Relaxed structures: Bi3TeS2

In Bi3TeS2, every Bi atom was replaced by Sc, As, In or Sb. Each began in the structure of Bi3TeS2, and the atoms and the lattice relaxed within its symmetry.

Bi3TeS2 (P-3m1), relaxed in rev-vdW-DF2 (VASP):
{"group": "P-3m1", "cell": {"a": 4.223, "c": 23.198}, "sites": [["Bi", "2c", 0, 0, 0.1111], ["Bi", "2d", "1/3", "2/3", 0.2625], ["Bi", "2d", "1/3", "2/3", 0.5386], ["S", "2d", "1/3", "2/3", 0.054], ["S", "2d", "1/3", "2/3", 0.8113], ["Te", "2c", 0, 0, 0.3422]]}

Sc3TeS2 (P-3m1), relaxed in rev-vdW-DF2 (VASP):
{"group": "P-3m1", "cell": {"a": 3.749, "c": 21.913}, "sites": [["S", "2d", "1/3", "2/3", 0.0681], ["S", "2d", "1/3", "2/3", 0.7995], ["Sc", "2c", 0, 0, 0.1239], ["Sc", "2d", "1/3", "2/3", 0.2677], ["Sc", "2d", "1/3", "2/3", 0.5545], ["Te", "2c", 0, 0, 0.3545]]}

As3TeS2 (P-3m1), unstable to distortion according to a learned potential, relaxed in rev-vdW-DF2 (VASP):
{"group": "P-3m1", "cell": {"a": 3.781, "c": 22.058}, "sites": [["As", "2c", 0, 0, 0.1184], ["As", "2d", "1/3", "2/3", 0.2654], ["As", "2d", "1/3", "2/3", 0.5305], ["S", "2d", "1/3", "2/3", 0.0602], ["S", "2d", "1/3", "2/3", 0.8076], ["Te", "2c", 0, 0, 0.3437]]}

In3TeS2 (P-3m1), relaxed in rev-vdW-DF2 (VASP):
{"group": "P-3m1", "cell": {"a": 4.046, "c": 21.598}, "sites": [["In", "2c", 0, 0, 0.1149], ["In", "2d", "1/3", "2/3", 0.269], ["In", "2d", "1/3", "2/3", 0.5475], ["S", "2d", "1/3", "2/3", 0.0629], ["S", "2d", "1/3", "2/3", 0.8012], ["Te", "2c", 0, 0, 0.3656]]}

Sb3TeS2 (P-3m1), relaxed in rev-vdW-DF2 (VASP):
{"group": "P-3m1", "cell": {"a": 4.094, "c": 22.88}, "sites": [["S", "2d", "1/3", "2/3", 0.0556], ["S", "2d", "1/3", "2/3", 0.8104], ["Sb", "2c", 0, 0, 0.1135], ["Sb", "2d", "1/3", "2/3", 0.2629], ["Sb", "2d", "1/3", "2/3", 0.5362], ["Te", "2c", 0, 0, 0.3428]]}

In3TeS2 (P-3m1), held on the lattice of Bi3TeS2, relaxed in r2SCAN+D3(BJ) (VASP):
{"group": "P-3m1", "cell": {"a": 4.196, "c": 23.534}, "sites": [["In", "2c", 0, 0, 0.1621], ["In", "2d", "1/3", "2/3", 0.297], ["In", "2d", "1/3", "2/3", 0.5416], ["S", "2d", "1/3", "2/3", 0.1197], ["S", "2d", "1/3", "2/3", 0.761], ["Te", "2c", 0, 0, 0.3819]]}

In3TeS2 (P-3m1), held on the lattice of Bi3TeS2, relaxed in rev-vdW-DF2 (VASP):
{"group": "P-3m1", "cell": {"a": 4.227, "c": 23.103}, "sites": [["In", "2c", 0, 0, 0.1509], ["In", "2d", "1/3", "2/3", 0.2897], ["In", "2d", "1/3", "2/3", 0.5434], ["S", "2d", "1/3", "2/3", 0.1066], ["S", "2d", "1/3", "2/3", 0.7699], ["Te", "2c", 0, 0, 0.3782]]}
